Relaxed structures: Fm-3m HgF2(100) on I4/mmm Sr2TiO4(001)

1 cell of HgF2(100) on 1 of Sr2TiO4(001), with [01-1] along [010]; the film is strained by −0.9% and −0.9% in the plane and +1.0% along its normal. The learned potential PET-MAD placed the film on the substrate, for up to three pairs of terminations. DFT then relaxed up to 6 Å on each side of the interface, with the rest of the substrate held and the rest of the film rigid, and the same atoms of each slab alone.

The interface (16 F, 8 Hg, 12 O, 6 Sr and 3 Ti atoms), relaxed in r2SCAN+rVV10:
45
Lattice="3.8813 0 0 0 3.8813 0 0 0 53.76" pbc="T T F"
O 3.874 3.88 6.994
Sr 1.946 1.946 7.16
Ti 0.002 0.004 8.934
O 1.937 0.001 8.948
O 3.878 1.942 8.946
Sr 1.942 1.944 10.793
O 3.876 0.001 10.947
O 1.941 1.941 13.26
Sr 0 0 13.419
O 1.941 0 15.25
O 0 1.941 15.25
Ti 1.941 1.941 15.25
Sr 0 0 17.081
O 1.941 1.941 17.239
O 0.001 0.015 19.547
Sr 1.941 1.941 19.706
O 0.001 1.947 21.509
Ti 0.001 3.88 21.524
O 1.942 3.869 21.508
Sr 1.941 1.907 23.316
O 0.002 0.059 23.53
F 1.944 2.335 25.484
Hg 0.003 0.064 25.906
F 1.944 0.182 27.323
F 3.88 2.019 27.265
Hg 1.941 2.106 28.667
F 1.944 0.154 30.071
F 0.001 2.106 30.05
Hg 0.004 0.169 31.448
F 1.944 0.169 32.847
F 0.004 2.11 32.847
Hg 1.944 2.11 34.245
F 1.944 0.169 35.644
F 0.004 2.11 35.644
Hg 0.004 0.169 37.043
F 1.944 0.169 38.442
F 0.004 2.11 38.442
Hg 1.944 2.11 39.841
F 1.944 0.169 41.24
F 0.004 2.11 41.24
Hg 0.004 0.164 42.635
F 3.806 2.105 43.981
F 1.922 0.166 44.065
Hg 2.204 2.106 45.478
F 0.446 2.114 46.593

The strained slab of Fm-3m HgF2(100) alone (16 F and 8 Hg atoms), relaxed in r2SCAN+rVV10:
24
Lattice="3.8813 0 0 0 3.8813 0 0 0 35.84" pbc="T T F"
F 2.264 0.185 7.027
Hg 0.218 0.181 8.086
F 3.85 2.122 9.401
F 1.875 0.181 9.636
Hg 1.947 2.125 10.918
F 1.954 0.188 12.346
F 0.011 2.129 12.271
Hg 0.01 0.188 13.701
F 1.951 0.188 15.1
F 0.01 2.129 15.1
Hg 1.951 2.129 16.498
F 1.951 0.188 17.897
F 0.01 2.129 17.897
Hg 0.01 0.188 19.296
F 1.951 0.188 20.695
F 0.01 2.129 20.695
Hg 1.951 2.129 22.094
F 1.951 0.188 23.493
F 0.01 2.129 23.493
Hg 0.01 0.182 24.887
F 3.812 2.123 26.234
F 1.929 0.185 26.318
Hg 2.21 2.125 27.731
F 0.452 2.132 28.845
